Relaxed point defects in Mg3HgTe4 (P-43m)

Each is one defect in a periodic cell, named by the atoms that it adds and removes. Nearby atoms may have rearranged, and its site needn't be the most stable one. Unless it was free, the lattice is the bulk crystal's, which may come from another functional.

As in place of one Te atom (AsHg12Mg36Te47, charge -1), relaxed in r2SCAN+rVV10:
96
Lattice="6.459 12.9179 6.459 6.459 6.459 -12.9179 -6.459 12.9179 -6.459" pbc="T T T"
Te 1.648 17.729 -14.584
Hg -0.006 19.366 -12.956
Mg 3.215 16.148 -12.936
Mg 3.231 22.588 -12.941
Te 4.832 11.246 -11.272
Te 1.646 14.549 -11.275
Te -1.636 17.731 -11.286
Te 4.818 17.724 -11.286
Te 1.637 21.006 -11.282
Te 4.821 24.179 -11.286
Mg 6.563 9.572 -9.797
Mg 3.242 12.887 -9.707
Mg -0.016 16.126 -9.684
Mg 6.456 16.137 -9.694
Mg 3.223 19.359 -9.695
Mg 6.466 22.596 -9.69
Mg 3.235 25.83 -9.7
Mg 6.433 29.095 -9.722
Te 4.821 8.106 -8.129
Te 1.638 11.271 -8.101
Te 8.088 11.254 -8.112
Te 4.812 14.546 -8.11
Te -1.667 14.563 -8.104
Te 1.633 17.725 -8.102
Te 8.096 17.723 -8.104
Te 4.809 21.01 -8.104
Te 1.638 24.189 -8.108
Te 8.106 24.178 -8.095
Te 4.822 27.473 -8.114
Mg 3.239 9.667 -6.478
Hg -0.029 12.907 -6.473
Hg 6.484 12.897 -6.485
Mg 3.224 16.132 -6.465
Hg 6.471 19.377 -6.459
Mg 3.226 22.603 -6.452
Mg 9.731 22.572 -6.484
Hg 6.46 25.829 -6.469
Mg 3.233 29.059 -6.467
Mg -3.34 16.028 -6.368
Mg 9.724 16.175 -6.441
Hg -0.016 19.362 -6.446
Hg -6.157 13.219 -6.173
Te 11.331 17.781 -4.88
Te 1.645 8.092 -4.818
Te -1.661 11.273 -4.817
Te 4.819 11.271 -4.832
Te 1.632 14.549 -4.823
Te 8.109 14.558 -4.831
Te -1.653 17.714 -4.849
Te 4.814 17.731 -4.826
Te 1.632 21.02 -4.812
Te 8.111 21.017 -4.812
Te 4.817 24.196 -4.82
As -4.689 14.672 -4.694
Mg -3.339 12.995 -3.345
Mg 9.729 19.341 -3.26
Mg 3.216 6.43 -3.225
Mg -0.017 9.689 -3.249
Mg 6.452 9.678 -3.239
Mg 3.225 12.904 -3.243
Mg -0.033 16.136 -3.239
Mg 6.468 16.143 -3.24
Mg -3.228 19.344 -3.239
Mg 3.22 19.369 -3.23
Mg 0.014 22.631 -3.199
Mg 6.455 22.6 -3.232
Mg 3.202 25.8 -3.197
Te 4.81 8.091 -1.653
Te -1.659 14.529 -1.665
Te 4.817 14.552 -1.656
Te -1.657 21.014 -1.657
Te 1.649 4.787 -1.639
Te -1.645 8.094 -1.649
Te 1.636 11.265 -1.649
Te 1.632 17.716 -1.646
Te 8.103 17.734 -1.649
Te 4.806 21.014 -1.644
Te 1.583 24.236 -1.594
Hg -0.005 6.428 -0.012
Mg 3.225 9.679 -0.006
Hg -0.01 12.931 -0.017
Hg 6.462 12.919 0.003
Mg 3.229 16.136 0.002
Hg -0.001 19.382 -0.009
Hg 6.457 19.371 -0.01
Mg 3.201 22.634 -0.028
Te 1.641 8.089 1.639
Te 4.818 11.264 1.631
Te 8.108 14.558 1.645
Te 4.826 17.722 1.636
Te 1.647 21.015 1.645
Te 1.655 14.538 1.652
Mg 3.23 19.361 3.224
Mg 3.265 12.92 3.26
Mg 6.435 16.115 3.26
Te 4.867 14.496 4.859

As in place of one Te atom (AsHg12Mg36Te47, atomic moments summing to 0.6 μB), relaxed in r2SCAN+rVV10:
96
Lattice="6.459 12.9179 6.459 6.459 6.459 -12.9179 -6.459 12.9179 -6.459" pbc="T T T"
Hg 0.203 19.645 -18.999
Te 1.639 17.74 -14.594
Hg 0.003 19.407 -12.977
Hg -0.02 12.947 -12.906
Mg 3.212 16.159 -12.934
Mg 3.222 22.597 -12.947
Hg 6.458 25.866 -12.91
Te 4.82 11.277 -11.327
Te 1.622 14.578 -11.26
Te -1.627 17.748 -11.304
Te 4.808 17.744 -11.298
Te 1.633 21.015 -11.289
Te 4.81 24.19 -11.301
Te 8.105 27.483 -11.27
Te 8.119 21.015 -11.247
Mg 6.548 9.656 -9.877
Mg 3.222 12.902 -9.719
Mg -0.036 16.164 -9.661
Mg 6.445 16.151 -9.714
Mg 3.214 19.366 -9.693
Mg 9.715 19.37 -9.65
Mg 6.437 22.603 -9.693
Mg 3.223 25.819 -9.703
Mg 9.677 25.818 -9.692
Mg 6.433 29.078 -9.711
Mg -3.256 12.913 -9.622
Te 4.868 8.116 -8.206
Te 8.08 11.243 -8.149
Te 1.633 11.281 -8.111
Te 4.795 14.559 -8.131
Te 1.618 17.748 -8.081
Te 8.071 17.734 -8.107
Te 4.788 21.022 -8.094
Te 1.632 24.201 -8.094
Te 8.067 24.204 -8.093
Te 4.798 27.483 -8.115
Te -1.693 14.591 -8.041
Te 11.336 20.946 -8.023
Mg 3.263 9.676 -6.523
Hg -0.016 12.932 -6.464
Hg 6.445 12.924 -6.509
Mg 3.223 16.151 -6.462
Mg 9.677 16.155 -6.48
Hg 6.461 19.406 -6.456
Mg 9.696 22.593 -6.511
Hg -0.008 6.469 -6.443
Mg -3.32 16.166 -6.354
Hg 0.01 19.445 -6.438
Mg 3.222 22.626 -6.442
Te 4.828 11.264 -4.857
Te 11.293 17.751 -4.876
Te 1.678 8.104 -4.844
Te -1.629 11.264 -4.832
Te 8.097 14.542 -4.845
Te 1.651 14.552 -4.82
Te 4.819 17.738 -4.829
Te -1.621 17.75 -4.821
Te 8.11 21.032 -4.822
Te 1.645 21.05 -4.768
Te 4.8 24.22 -4.79
As -4.651 14.604 -4.728
Mg -3.265 12.955 -3.306
Mg 9.693 19.352 -3.258
Mg 3.24 6.444 -3.238
Mg 0.024 9.691 -3.246
Mg 6.464 9.696 -3.239
Mg 3.239 12.896 -3.242
Mg 0.007 16.149 -3.228
Mg 6.459 16.137 -3.247
Mg -3.221 19.362 -3.231
Mg 3.229 19.359 -3.22
Mg 6.452 22.605 -3.236
Mg 0.005 22.658 -3.171
Te -1.655 8.116 -1.669
Te 4.809 8.109 -1.652
Te -1.648 14.548 -1.665
Te 4.819 14.553 -1.651
Te 8.09 17.739 -1.651
Te -1.65 21.02 -1.651
Te 1.642 4.812 -1.64
Te 1.646 11.275 -1.637
Te 1.638 17.734 -1.626
Te 4.813 21.022 -1.641
Te 1.583 24.265 -1.535
Hg -0.004 6.492 -0.033
Mg 3.236 9.696 0.013
Hg 6.473 12.949 0.017
Hg 0.012 12.955 -0.002
Mg 3.237 16.142 0.006
Mg 9.681 16.154 -0.002
Mg 3.215 22.622 -0.012
Te 1.645 8.093 1.643
Te 4.832 11.282 1.646
Te 8.117 14.566 1.667
Te 4.834 17.722 1.654
Mg 6.439 16.111 3.274
